Relaxed point defects in InAlS3 (P61)

Each is one defect in a periodic cell, named by the atoms that it adds and removes. Nearby atoms may have rearranged, and its site needn't be the most stable one. Unless it was free, the lattice is the bulk crystal's, which may come from another functional.

One S vacancy (Al18In18S53, charge +2), relaxed in r2SCAN:
89
Lattice="10.1677 5.8703 0 0 11.7406 0 0 0 17.9637" pbc="T T T"
In 5.64 13.695 0.006
S 4.31 4.128 0.212
S 0.97 10.024 0.181
S 7.753 9.964 0.231
S 0.942 5.69 0.332
S 7.8 5.785 0.26
In 9.146 7.863 0.295
S 4.4 11.533 0.336
Al 0.986 9.769 2.444
Al 4.367 3.902 2.48
Al 7.756 9.784 2.519
S 2.347 8.002 2.678
S 5.735 13.881 2.691
S 9.12 8.01 2.838
In 7.855 5.826 2.972
In 1.09 5.877 2.991
In 4.503 11.732 2.974
S 5.326 5.842 3.18
S 1.947 11.701 3.163
S 2.302 3.691 3.324
S 8.722 11.679 3.284
S 9.088 15.41 3.273
S 5.708 9.553 3.358
Al 2.188 11.561 5.412
Al 5.585 5.774 5.453
Al 8.981 11.622 5.558
S 1.018 6.07 5.723
S 7.793 6.056 5.653
S 4.378 11.937 5.674
In 2.28 3.952 5.927
In 9.036 15.648 5.919
In 5.616 9.786 5.977
S 1.029 1.648 6.204
S 4.404 7.569 6.197
S 7.785 13.44 6.217
S 4.755 3.888 6.332
S 1.355 9.684 6.279
S 8.134 9.719 6.485
Al 1.827 1.753 8.246
Al 4.566 7.732 8.466
Al 7.954 13.719 8.476
S 8.815 15.772 8.631
S 2.068 3.865 8.675
S 5.268 9.863 8.67
In 1.106 9.685 8.934
In 4.59 4.008 8.981
In 7.68 10.126 8.98
S 2.43 7.522 9.192
S 5.818 13.517 9.198
S 5.872 6.131 9.305
S 9.171 12.052 9.349
S 2.444 11.775 9.363
Al 2.378 7.802 11.468
S 7.937 9.554 11.47
Al 5.728 13.729 11.485
S 4.379 3.778 11.628
S 0.987 9.554 11.633
S 8.204 5.845 12.05
In 5.637 5.902 11.972
In 9.038 11.798 12.008
In 2.235 11.656 12.065
S 1.12 2.163 12.204
S 1.409 5.875 12.176
S 4.79 11.783 12.192
S 4.427 8.065 12.316
S 7.78 13.936 12.345
Al 9.072 7.88 12.46
Al 7.975 5.833 14.337
Al 1.185 5.978 14.446
Al 4.601 11.816 14.472
S 5.774 5.645 14.629
S 9.135 11.523 14.648
S 2.38 11.51 14.7
S 8.836 7.896 14.785
In 1.242 1.978 14.872
In 4.514 7.792 14.981
In 7.885 13.675 15.004
S 9.2 15.878 15.15
S 2.403 4.198 15.172
S 5.782 10.009 15.18
S 2.021 7.862 15.298
S 5.397 13.722 15.319
Al 2.171 4.037 17.439
Al 8.995 15.789 17.426
Al 5.59 9.84 17.45
S 1.31 1.943 17.552
S 4.737 7.779 17.649
S 8.125 13.733 17.66
In 2.251 7.82 17.956

One S vacancy (Al18In18S53, charge -2), relaxed in r2SCAN:
89
Lattice="10.1677 5.8703 0 0 11.7406 0 0 0 17.9637" pbc="T T T"
In 5.602 13.698 0.009
In 2.229 7.747 0.095
S 4.271 4.136 0.22
S 0.924 9.946 0.237
S 7.719 10.044 0.159
S 7.728 5.674 0.313
S 4.295 11.585 0.3
S 0.91 5.635 0.402
Al 7.643 9.754 2.425
Al 4.335 3.883 2.493
Al 0.924 9.721 2.512
S 9.04 7.989 2.649
S 5.698 13.854 2.655
S 2.228 7.911 2.764
In 7.848 5.82 2.986
S 5.555 9.446 3.038
In 4.46 11.675 3.01
In 0.939 5.78 3.14
S 5.31 5.802 3.189
S 1.874 11.659 3.169
S 9.018 15.358 3.298
S 2.299 3.661 3.364
S 8.597 11.544 3.412
Al 2.185 11.584 5.436
Al 5.551 5.806 5.477
S 7.787 6.041 5.635
S 4.365 11.883 5.583
S 0.799 5.834 5.77
Al 8.674 11.232 5.8
In 6.111 9.887 5.907
In 2.266 3.856 6.041
In 9.011 15.595 5.966
S 4.493 7.657 6.129
S 1.027 1.64 6.224
S 4.759 3.888 6.329
S 1.335 9.68 6.258
S 7.836 13.355 6.347
Al 4.76 7.867 8.369
Al 1.269 1.744 8.498
In 8.449 9.992 8.479
S 5.767 9.798 8.571
Al 8.073 13.74 8.583
S 8.822 15.852 8.621
S 2.085 3.831 8.727
In 1.129 9.749 8.936
In 4.561 3.944 8.993
S 9.319 7.475 9.159
S 2.62 7.702 9.182
S 5.81 6.083 9.305
S 2.542 11.825 9.283
S 5.905 13.535 9.269
S 9.534 12.402 9.501
Al 2.436 7.869 11.444
Al 9.2 7.913 11.354
S 7.957 9.747 11.38
Al 5.779 13.771 11.524
S 4.423 3.801 11.705
S 1.023 9.597 11.657
In 5.67 5.956 11.935
In 2.28 11.738 11.914
In 9.114 11.856 11.921
S 1.517 5.941 12.225
S 8.196 6.013 12.186
S 4.822 11.823 12.213
S 1.073 2.168 12.299
S 4.466 8.12 12.359
S 7.812 14.001 12.398
Al 7.954 6.009 14.446
Al 1.192 5.985 14.465
Al 4.552 11.853 14.476
S 2.345 11.536 14.649
S 9.147 11.572 14.624
S 5.753 5.694 14.663
In 1.101 1.939 14.937
In 4.488 7.825 14.994
In 7.874 13.702 14.974
S 2.324 4.16 15.218
S 5.717 10.048 15.217
S 9.132 15.941 15.182
S 8.785 7.895 15.303
S 5.375 13.747 15.328
S 2.007 7.84 15.39
Al 8.956 15.751 17.444
Al 2.121 3.981 17.485
Al 5.537 9.895 17.507
S 8.094 13.692 17.641
S 1.306 1.904 17.654
S 4.709 7.813 17.68
In 8.993 7.828 17.957

One S vacancy (Al18In18S53, charge +1, atomic moments summing to 0.6 μB), relaxed in r2SCAN:
89
Lattice="10.1677 5.8703 0 0 11.7406 0 0 0 17.9637" pbc="T T T"
In 5.641 13.697 0.01
S 4.325 4.141 0.213
S 0.966 10.035 0.185
S 7.755 9.98 0.214
S 0.961 5.707 0.318
S 7.811 5.783 0.277
In 9.137 7.877 0.273
S 4.394 11.542 0.329
Al 4.371 3.911 2.482
Al 0.984 9.784 2.451
Al 7.754 9.825 2.515
S 2.352 8.022 2.669
S 5.731 13.886 2.693
S 9.118 8.041 2.82
In 1.094 5.893 2.977
In 7.866 5.857 3.004
In 4.497 11.737 2.986
S 5.331 5.85 3.182
S 1.941 11.717 3.168
S 8.718 11.765 3.173
S 2.302 3.706 3.311
S 5.7 9.572 3.325
S 9.09 15.436 3.286
Al 2.181 11.576 5.424
Al 5.559 5.791 5.462
Al 8.942 11.64 5.451
S 7.774 6.048 5.679
S 0.989 6.09 5.671
S 4.369 11.93 5.675
In 2.243 3.973 5.932
In 5.676 9.808 6.013
In 9.003 15.632 5.96
S 1.01 1.669 6.195
S 4.395 7.593 6.188
S 8.169 9.703 6.203
S 7.756 13.43 6.198
S 4.72 3.897 6.312
S 1.33 9.705 6.288
Al 1.705 1.792 8.278
Al 4.612 7.774 8.456
Al 7.953 13.576 8.476
S 2.045 3.897 8.683
S 5.506 9.805 8.653
S 8.798 15.662 8.653
In 1.093 9.679 8.947
In 4.577 3.988 8.972
In 8.062 9.55 8.958
S 2.467 7.558 9.193
S 5.794 13.509 9.189
S 5.857 6.105 9.292
S 9.141 11.902 9.324
S 2.395 11.808 9.36
Al 2.384 7.813 11.467
Al 5.732 13.729 11.466
S 4.389 3.782 11.642
S 0.992 9.565 11.65
S 7.815 9.592 11.698
In 9.013 11.782 11.93
In 5.651 5.908 11.956
S 8.209 5.896 12.094
In 2.209 11.691 12.058
S 1.399 5.897 12.171
S 4.76 11.799 12.187
S 1.072 2.186 12.264
S 4.433 8.064 12.318
S 7.779 13.934 12.334
Al 9.014 7.959 12.57
Al 7.965 5.829 14.37
Al 1.18 5.991 14.437
Al 4.595 11.823 14.463
S 5.764 5.644 14.642
S 2.378 11.513 14.711
S 9.147 11.532 14.654
In 1.247 1.975 14.913
S 8.841 7.859 14.912
In 4.523 7.801 14.968
In 7.896 13.662 14.984
S 2.4 4.208 15.175
S 5.782 10.021 15.175
S 9.195 15.868 15.157
S 2.033 7.87 15.295
S 5.408 13.72 15.321
Al 2.188 4.052 17.439
Al 5.594 9.855 17.446
Al 8.992 15.785 17.431
S 1.327 1.962 17.59
S 4.742 7.793 17.645
S 8.12 13.732 17.664
In 2.259 7.839 17.949

One S vacancy (Al18In18S53, charge -1, atomic moments summing to 0.6 μB), relaxed in r2SCAN:
89
Lattice="10.1677 5.8703 0 0 11.7406 0 0 0 17.9637" pbc="T T T"
In 5.619 13.702 0.014
In 2.231 7.754 0.073
S 7.714 10.008 0.137
S 4.289 4.141 0.22
S 0.943 9.954 0.237
S 7.745 5.675 0.315
S 4.337 11.57 0.325
S 0.921 5.64 0.387
Al 7.679 9.75 2.395
Al 4.354 3.908 2.495
Al 0.961 9.732 2.513
S 9.088 8.009 2.647
S 5.71 13.874 2.671
S 2.257 7.915 2.769
In 7.879 5.844 2.981
In 4.496 11.691 3.015
In 0.954 5.801 3.11
S 5.339 5.83 3.189
S 5.642 9.484 3.194
S 8.583 11.642 3.248
S 1.924 11.661 3.193
S 9.057 15.39 3.311
S 2.314 3.694 3.375
Al 5.582 5.845 5.469
Al 2.223 11.578 5.459
S 7.815 6.073 5.648
Al 8.576 11.377 5.565
S 4.409 11.905 5.618
S 0.683 5.795 5.773
In 2.238 3.861 6.03
In 6.137 9.96 5.959
In 9.042 15.639 5.965
S 4.584 7.74 6.141
S 1.037 1.628 6.227
S 4.734 3.959 6.334
S 1.365 9.678 6.278
S 7.775 13.434 6.263
Al 4.714 7.855 8.401
Al 1.264 1.775 8.496
Al 8.019 13.689 8.516
S 5.616 9.87 8.617
S 8.835 15.771 8.64
S 2.069 3.86 8.711
In 8.182 9.876 8.842
In 1.149 9.764 8.938
In 4.55 3.97 8.985
S 9.304 7.486 9.19
S 2.564 7.657 9.165
S 5.866 13.535 9.228
S 5.821 6.109 9.311
S 2.518 11.85 9.297
S 9.364 12.178 9.407
Al 2.429 7.848 11.436
Al 9.211 7.854 11.417
S 7.905 9.663 11.544
Al 5.778 13.759 11.49
S 1.031 9.587 11.644
S 4.428 3.796 11.681
In 2.289 11.727 11.935
In 5.681 5.94 11.953
In 9.083 11.824 11.95
S 1.47 5.929 12.197
S 8.216 5.948 12.189
S 4.833 11.812 12.193
S 1.092 2.166 12.299
S 4.455 8.093 12.345
S 7.821 13.977 12.355
Al 1.186 5.979 14.458
Al 7.97 5.984 14.454
Al 4.569 11.847 14.459
S 2.363 11.525 14.643
S 9.142 11.56 14.634
S 5.762 5.682 14.661
In 1.127 1.934 14.944
In 4.488 7.806 14.995
In 7.884 13.698 14.972
S 2.339 4.165 15.202
S 5.727 10.031 15.185
S 9.148 15.918 15.185
S 8.807 7.878 15.284
S 5.391 13.739 15.32
S 2.007 7.842 15.363
Al 2.141 3.989 17.473
Al 5.541 9.886 17.458
Al 8.969 15.741 17.453
S 1.332 1.908 17.647
S 8.106 13.683 17.646
S 4.712 7.81 17.682
In 9.018 7.813 17.938

One Al vacancy (Al17In18S54, charge -3), loosely relaxed in r2SCAN:
89
Lattice="10.1677 5.8703 0 0 11.7406 0 0 0 17.9637" pbc="T T T"
S 4.324 4.139 0.198
S 0.914 10.019 0.222
S 7.725 10.001 0.208
S 0.998 5.717 0.325
S 7.741 5.686 0.384
S 4.385 11.556 0.356
Al 4.383 3.91 2.465
Al 1.016 9.784 2.487
Al 7.807 9.771 2.474
S 9.171 8.004 2.646
S 2.376 8.019 2.668
S 5.744 13.887 2.68
In 1.133 5.872 2.971
In 7.912 5.87 3.004
In 4.563 11.706 3.012
S 5.352 5.83 3.196
S 2.017 11.691 3.198
S 8.756 11.721 3.161
S 2.336 3.699 3.307
S 5.774 9.546 3.35
S 9.151 15.451 3.369
Al 8.978 11.633 5.447
Al 5.571 5.765 5.478
Al 2.239 11.64 5.483
S 1.034 6.082 5.626
S 7.785 6.071 5.659
S 4.455 11.903 5.678
In 2.26 3.923 5.997
In 9.061 15.69 6.05
S 1.067 1.704 6.132
In 5.769 9.787 6.077
S 4.422 7.587 6.183
S 7.819 13.456 6.172
S 4.749 3.862 6.291
S 1.379 9.769 6.337
S 8.219 9.76 6.298
Al 1.056 1.84 8.462
Al 4.596 7.711 8.47
Al 8 13.532 8.458
S 2.008 3.906 8.631
S 5.537 9.723 8.686
S 8.823 15.619 8.679
In 4.47 3.87 9.005
S 9.157 7.444 9.045
In 1.137 9.851 9.054
S 2.441 7.643 9.186
S 2.429 11.964 9.241
S 5.842 13.458 9.188
S 5.742 5.984 9.275
S 9.208 11.868 9.256
In 8.023 9.564 9.377
Al 2.398 7.852 11.467
Al 5.769 13.678 11.471
S 4.373 3.685 11.673
S 1.083 9.648 11.686
S 7.79 9.718 11.82
In 8.976 11.757 11.932
In 5.73 5.77 12.011
In 2.222 11.896 11.97
S 8.113 5.933 12.18
S 1.374 5.968 12.184
S 4.782 11.761 12.176
S 0.944 2.13 12.325
S 4.46 7.964 12.294
S 7.827 13.975 12.287
Al 1.171 6.024 14.446
Al 7.899 5.989 14.353
Al 4.553 11.825 14.439
S 9.156 11.605 14.747
In 1.089 1.974 14.759
S 5.711 5.656 14.802
S 2.389 11.539 14.758
In 4.53 7.811 14.918
In 7.913 13.727 14.917
S 2.349 4.229 15.166
S 5.762 10.034 15.178
S 9.094 15.936 15.209
S 8.769 7.826 15.345
S 2.039 7.914 15.293
S 5.425 13.714 15.295
Al 2.17 4.019 17.405
Al 5.581 9.882 17.439
Al 8.925 15.756 17.458
S 1.356 1.966 17.611
S 4.731 7.835 17.684
S 8.104 13.696 17.694
In 9.046 7.81 17.889
In 2.257 7.862 17.919
In 5.631 13.702 17.93

One Al vacancy (Al17In18S54, charge -2, atomic moments summing to 0.6 μB), relaxed in r2SCAN:
89
Lattice="10.1677 5.8703 0 0 11.7406 0 0 0 17.9637" pbc="T T T"
S 4.318 4.128 0.191
S 0.931 10.005 0.219
S 7.722 10.007 0.216
S 0.992 5.683 0.328
S 4.375 11.557 0.344
S 7.749 5.673 0.378
Al 4.385 3.905 2.463
Al 1.016 9.773 2.486
Al 7.796 9.774 2.48
S 2.372 8.001 2.673
S 9.159 8.005 2.664
S 5.751 13.884 2.674
In 1.13 5.855 2.985
In 7.912 5.859 3.001
In 4.54 11.72 3.001
S 5.355 5.825 3.192
S 1.993 11.693 3.199
S 8.753 11.709 3.189
S 2.343 3.686 3.323
S 5.754 9.552 3.343
S 9.142 15.433 3.354
Al 5.581 5.757 5.47
Al 2.221 11.643 5.482
Al 8.984 11.634 5.473
S 1.035 6.066 5.65
S 7.794 6.068 5.662
S 4.436 11.925 5.664
In 2.273 3.913 6.004
In 5.714 9.788 6.032
In 9.068 15.679 6.019
S 1.04 1.698 6.174
S 4.419 7.569 6.178
S 7.819 13.455 6.185
S 4.766 3.859 6.301
S 1.388 9.755 6.328
S 8.184 9.759 6.328
Al 1.108 1.861 8.485
Al 4.601 7.719 8.459
Al 8.009 13.584 8.465
S 2.049 3.922 8.646
S 5.478 9.764 8.646
S 8.835 15.667 8.664
In 4.513 3.907 9.001
In 1.15 9.828 9.028
S 2.45 7.621 9.18
In 7.99 9.687 9.155
S 5.858 13.481 9.199
S 5.794 6.027 9.282
S 9.239 7.592 9.263
S 9.234 11.925 9.261
S 2.432 11.952 9.269
Al 2.387 7.827 11.457
Al 5.785 13.715 11.475
S 4.414 3.738 11.676
S 1.067 9.621 11.671
S 7.646 9.757 11.673
In 8.984 11.744 11.933
In 5.755 5.854 11.993
In 2.236 11.84 11.976
S 1.377 5.923 12.169
S 8.178 5.986 12.222
S 4.803 11.788 12.179
S 0.861 2.054 12.325
S 4.44 7.999 12.302
S 7.846 13.971 12.295
Al 1.169 5.982 14.434
Al 7.906 5.981 14.415
Al 4.57 11.828 14.449
S 2.398 11.51 14.722
S 9.138 11.57 14.69
In 1.063 1.922 14.815
S 5.709 5.646 14.757
In 4.52 7.805 14.939
In 7.917 13.713 14.94
S 2.331 4.17 15.146
S 5.765 10.028 15.175
S 9.112 15.928 15.211
S 2.026 7.865 15.3
S 5.428 13.72 15.297
S 8.749 7.837 15.368
Al 2.168 3.992 17.402
Al 5.581 9.884 17.44
Al 8.944 15.744 17.465
S 1.348 1.933 17.61
S 4.727 7.83 17.666
S 8.118 13.679 17.678
In 2.249 7.83 17.937
In 9.039 7.81 17.927
In 5.64 13.696 17.939

One In vacancy (Al18In17S54, charge -3), loosely relaxed in r2SCAN:
89
Lattice="10.1677 5.8703 0 0 11.7406 0 0 0 17.9637" pbc="T T T"
In 2.229 7.88 0.013
In 5.626 13.678 0.008
S 7.681 5.769 0.055
S 4.361 4.136 0.211
S 7.741 9.933 0.2
S 0.872 10.015 0.223
S 1.051 5.707 0.301
S 4.302 11.567 0.306
In 7.926 5.995 2.45
Al 7.796 9.682 2.381
Al 4.424 3.917 2.475
Al 0.914 9.808 2.491
S 2.27 8.04 2.739
S 5.732 13.848 2.708
In 1.09 5.837 2.933
In 4.464 11.714 2.957
S 5.453 5.793 3.223
S 8.97 8.016 3.193
S 1.927 11.72 3.217
S 8.747 11.659 3.192
S 2.361 3.698 3.315
S 5.714 9.604 3.328
S 9.014 15.599 3.321
Al 8.997 11.616 5.45
Al 5.651 5.752 5.492
Al 2.165 11.628 5.487
S 1.035 6.034 5.679
S 4.371 11.899 5.704
In 5.681 9.764 5.943
In 2.252 3.885 5.975
In 8.957 15.765 5.974
S 7.715 6.092 6.09
S 4.395 7.554 6.168
S 7.855 13.446 6.193
S 1.004 1.685 6.266
S 4.738 3.855 6.302
S 1.288 9.746 6.314
S 8.158 9.771 6.384
Al 4.59 7.713 8.429
Al 8.021 13.56 8.465
Al 1.168 1.849 8.556
S 2.061 3.911 8.678
S 5.469 9.749 8.659
S 8.82 15.613 8.755
In 4.537 3.881 8.944
In 7.963 9.685 9.037
In 1.116 9.783 8.977
S 2.448 7.614 9.179
S 5.859 13.445 9.178
S 5.753 6.034 9.326
S 2.435 11.892 9.307
S 9.199 11.881 9.338
S 9.293 7.616 9.46
Al 2.404 7.844 11.453
Al 5.792 13.676 11.452
S 4.428 3.697 11.648
S 1.046 9.606 11.664
S 7.769 9.633 11.689
S 8.169 5.744 12.049
In 5.636 5.861 11.978
Al 9.14 7.844 12.033
In 9.052 11.736 11.995
In 2.289 11.761 11.979
S 1.435 5.929 12.17
S 4.844 11.748 12.168
S 1.208 2.232 12.288
S 4.443 8.042 12.322
S 7.83 13.899 12.318
Al 8.004 5.905 14.326
Al 1.251 6.02 14.455
S 8.848 7.936 14.529
Al 4.588 11.8 14.452
S 5.785 5.684 14.642
S 2.388 11.516 14.616
S 9.205 11.561 14.665
In 1.164 1.984 15.024
In 4.552 7.827 15.04
In 7.899 13.665 14.997
S 2.472 4.268 15.123
S 5.78 10.041 15.222
S 9.151 15.875 15.163
S 2.049 7.934 15.273
S 5.407 13.71 15.281
Al 2.212 3.962 17.38
S 1.271 2.016 17.492
Al 5.656 9.913 17.544
Al 8.871 15.794 17.451
S 8.111 13.67 17.644
S 4.693 7.856 17.7

One In vacancy (Al18In17S54, charge -2, atomic moments summing to 0.6 μB), loosely relaxed in r2SCAN:
89
Lattice="10.1677 5.8703 0 0 11.7406 0 0 0 17.9637" pbc="T T T"
S 4.365 4.139 0.211
S 0.895 10.009 0.208
S 1.038 5.693 0.298
S 7.782 9.701 0.325
S 4.385 11.527 0.33
In 7.823 5.797 2.367
Al 4.385 3.888 2.467
Al 7.697 9.623 2.515
Al 0.934 9.796 2.473
S 2.276 8.024 2.724
S 5.736 13.859 2.703
In 1.088 5.829 2.921
In 4.458 11.737 2.961
S 5.405 5.792 3.193
S 8.733 11.567 3.209
S 1.913 11.725 3.206
S 2.333 3.673 3.327
S 9.025 15.526 3.308
S 8.756 7.81 3.427
S 5.629 9.584 3.401
Al 5.624 5.821 5.461
Al 8.999 11.63 5.467
Al 2.162 11.666 5.48
S 1.038 6.064 5.652
S 4.361 11.978 5.7
S 7.78 6.202 5.913
In 9.002 15.76 5.949
In 2.28 3.923 5.985
In 5.641 9.844 6.017
S 4.392 7.596 6.181
S 7.845 13.469 6.171
S 1.009 1.723 6.258
S 4.79 3.912 6.296
S 1.317 9.768 6.305
S 8.131 9.792 6.385
Al 4.58 7.736 8.448
Al 8.001 13.589 8.448
Al 1.173 1.878 8.554
S 2.077 3.944 8.656
S 5.458 9.779 8.691
S 8.799 15.673 8.668
In 4.547 3.908 8.959
In 1.114 9.821 8.979
In 7.963 9.71 9.061
S 2.434 7.634 9.173
S 5.847 13.462 9.167
S 5.778 6.06 9.298
S 2.441 11.922 9.303
S 9.191 11.918 9.326
S 9.298 7.645 9.449
Al 2.399 7.855 11.45
Al 5.789 13.683 11.449
S 4.433 3.718 11.64
S 1.031 9.618 11.647
S 7.779 9.649 11.703
S 8.183 5.765 12.036
In 5.65 5.878 11.973
In 2.292 11.766 11.985
In 9.059 11.755 11.993
Al 9.149 7.861 12.058
S 1.438 5.932 12.16
S 4.848 11.755 12.18
S 1.216 2.235 12.3
S 4.446 8.054 12.314
S 7.831 13.917 12.303
Al 8.015 5.899 14.314
Al 1.253 6.014 14.447
Al 4.602 11.789 14.469
S 5.795 5.677 14.631
S 8.856 7.928 14.558
S 2.399 11.505 14.623
S 9.207 11.564 14.663
In 1.171 1.969 15.041
In 4.565 7.823 15.03
In 7.9 13.667 14.971
S 2.465 4.258 15.129
S 9.174 15.864 15.132
S 2.06 7.926 15.266
S 5.813 10.032 15.257
S 5.411 13.712 15.282
Al 2.215 3.956 17.382
Al 8.91 15.764 17.409
S 1.311 1.99 17.517
Al 5.7 9.838 17.575
S 8.119 13.656 17.638
S 4.695 7.807 17.696
S 7.733 5.768 17.958
In 2.23 7.859 17.955
In 5.633 13.683 17.954

One interstitial S atom (Al18In18S55, charge -2), loosely relaxed in r2SCAN:
91
Lattice="10.1677 5.8703 0 0 11.7406 0 0 0 17.9637" pbc="T T T"
S 4.289 4.085 0.128
S 7.583 10.131 0.205
S 0.925 5.694 0.309
S 4.181 11.516 0.272
S 0.587 10.013 0.366
S 7.177 4.278 1.489
Al 4.786 4.006 2.37
S 9.05 7.899 2.464
Al 7.751 9.726 2.454
S 2.36 7.985 2.634
Al 0.954 9.716 2.6
S 5.742 13.691 2.651
In 1.223 5.772 2.966
In 4.437 11.667 2.981
In 7.834 5.855 3.192
S 8.815 11.593 3.211
S 2.592 3.695 3.266
S 1.946 11.639 3.294
S 5.208 6.004 3.396
S 5.72 9.534 3.366
S 9.253 15.388 3.715
Al 9.024 11.593 5.48
Al 5.555 5.791 5.586
Al 2.243 11.593 5.558
S 1.074 6.004 5.658
S 7.776 6.078 5.805
S 4.433 11.923 5.754
In 2.348 3.857 5.878
In 5.673 9.793 6.028
S 1.053 1.676 6.213
S 7.854 13.383 6.249
In 9.109 15.668 6.164
S 4.396 7.603 6.31
S 8.167 9.709 6.349
S 4.809 3.852 6.393
S 1.453 9.726 6.485
Al 1.216 1.863 8.492
Al 7.984 13.533 8.5
S 2.055 3.926 8.634
Al 4.613 7.749 8.56
S 5.467 9.806 8.734
S 8.834 15.605 8.762
In 4.523 3.914 9.015
In 7.95 9.726 9.006
In 1.173 9.778 9.057
S 9.25 7.549 9.236
S 2.461 7.574 9.241
S 5.826 13.439 9.182
S 2.45 11.929 9.323
S 9.22 11.875 9.332
S 5.833 6.054 9.358
Al 5.763 13.679 11.445
Al 2.391 7.83 11.495
Al 9.192 7.793 11.546
S 4.444 3.734 11.648
S 7.821 9.577 11.646
S 1.037 9.613 11.688
In 5.742 5.901 12.002
In 9.029 11.736 11.976
In 2.288 11.766 11.954
S 4.832 11.731 12.149
S 1.152 2.234 12.183
S 1.412 5.912 12.184
S 7.823 13.924 12.241
S 4.432 8.068 12.31
S 8.245 5.93 12.355
Al 1.127 6.025 14.445
Al 4.557 11.814 14.418
S 5.702 5.69 14.561
S 2.336 11.571 14.612
S 9.095 11.578 14.608
In 1.178 2.038 14.845
Al 7.967 6.098 14.815
S 8.909 8.205 14.915
In 7.837 13.748 14.897
In 4.42 7.772 14.979
S 2.365 4.269 15.153
S 5.697 9.999 15.168
S 5.318 13.729 15.208
S 9.097 15.868 15.236
S 1.92 7.945 15.263
S 7.59 6.196 17.144
Al 2.154 4.034 17.42
Al 5.442 9.875 17.432
S 8 13.58 17.458
S 1.283 1.984 17.569
S 4.547 7.832 17.639
In 8.989 8.088 17.646
Al 8.521 15.835 17.575
In 2.04 7.945 17.93
In 5.567 13.604 17.926

One interstitial S atom (Al18In18S55, charge -1, atomic moments summing to 0.7 μB), loosely relaxed in r2SCAN:
91
Lattice="10.1677 5.8703 0 0 11.7406 0 0 0 17.9637" pbc="T T T"
S 4.277 4.114 0.205
S 7.636 10.126 0.209
S 0.939 5.7 0.329
S 0.77 10.028 0.299
S 4.284 11.6 0.315
S 7.351 4.461 1.234
Al 4.461 3.946 2.481
S 9.042 7.916 2.509
Al 7.74 9.751 2.462
Al 0.984 9.748 2.559
S 2.362 7.989 2.666
S 5.752 13.845 2.677
In 1.145 5.829 2.991
In 4.49 11.741 2.993
In 7.861 5.849 3.215
S 8.759 11.638 3.221
S 2.374 3.666 3.33
S 5.236 5.903 3.342
S 1.967 11.677 3.257
S 5.703 9.564 3.352
S 9.222 15.4 3.618
Al 2.224 11.62 5.527
Al 8.982 11.611 5.495
Al 5.529 5.77 5.567
S 1.028 6.042 5.681
S 4.426 11.945 5.715
S 7.753 6.053 5.804
In 2.267 3.893 5.98
In 5.654 9.797 6.018
In 9.089 15.647 6.133
S 1.02 1.678 6.223
S 7.809 13.406 6.241
S 4.38 7.594 6.268
S 8.147 9.71 6.334
S 4.746 3.851 6.379
S 1.423 9.744 6.435
Al 1.191 1.845 8.502
Al 4.588 7.739 8.528
Al 7.97 13.542 8.502
S 2.018 3.918 8.68
S 5.441 9.8 8.71
S 8.823 15.612 8.749
In 4.5 3.906 9.019
In 7.923 9.726 9
In 1.153 9.779 9.047
S 9.218 7.54 9.221
S 2.441 7.584 9.229
S 5.813 13.442 9.184
S 5.804 6.046 9.338
S 2.433 11.92 9.331
S 9.205 11.868 9.311
Al 5.764 13.674 11.449
Al 2.396 7.833 11.492
Al 9.166 7.781 11.518
S 4.433 3.724 11.658
S 1.031 9.604 11.696
S 7.801 9.564 11.65
In 5.702 5.892 11.991
In 9.046 11.706 11.959
In 2.275 11.754 11.976
S 1.104 2.207 12.224
S 1.431 5.904 12.176
S 4.817 11.743 12.172
S 7.832 13.891 12.244
S 8.216 5.9 12.305
S 4.441 8.069 12.319
Al 1.159 5.991 14.439
Al 4.56 11.849 14.442
S 5.706 5.67 14.581
S 9.125 11.53 14.6
S 2.346 11.576 14.649
Al 7.964 6.02 14.702
In 1.145 2.013 14.883
In 7.87 13.694 14.883
In 4.473 7.796 14.984
S 8.857 8.103 15.009
S 9.165 15.842 15.14
S 2.374 4.223 15.172
S 5.712 10.038 15.185
S 5.365 13.754 15.243
S 1.973 7.893 15.287
S 7.641 6.11 17.203
Al 2.153 4.028 17.438
Al 5.486 9.916 17.45
S 8.106 13.556 17.461
Al 8.78 15.769 17.456
S 1.295 1.973 17.608
S 4.632 7.854 17.66
In 9.005 8.046 17.75
In 2.138 7.893 17.947
In 5.664 13.698 17.939
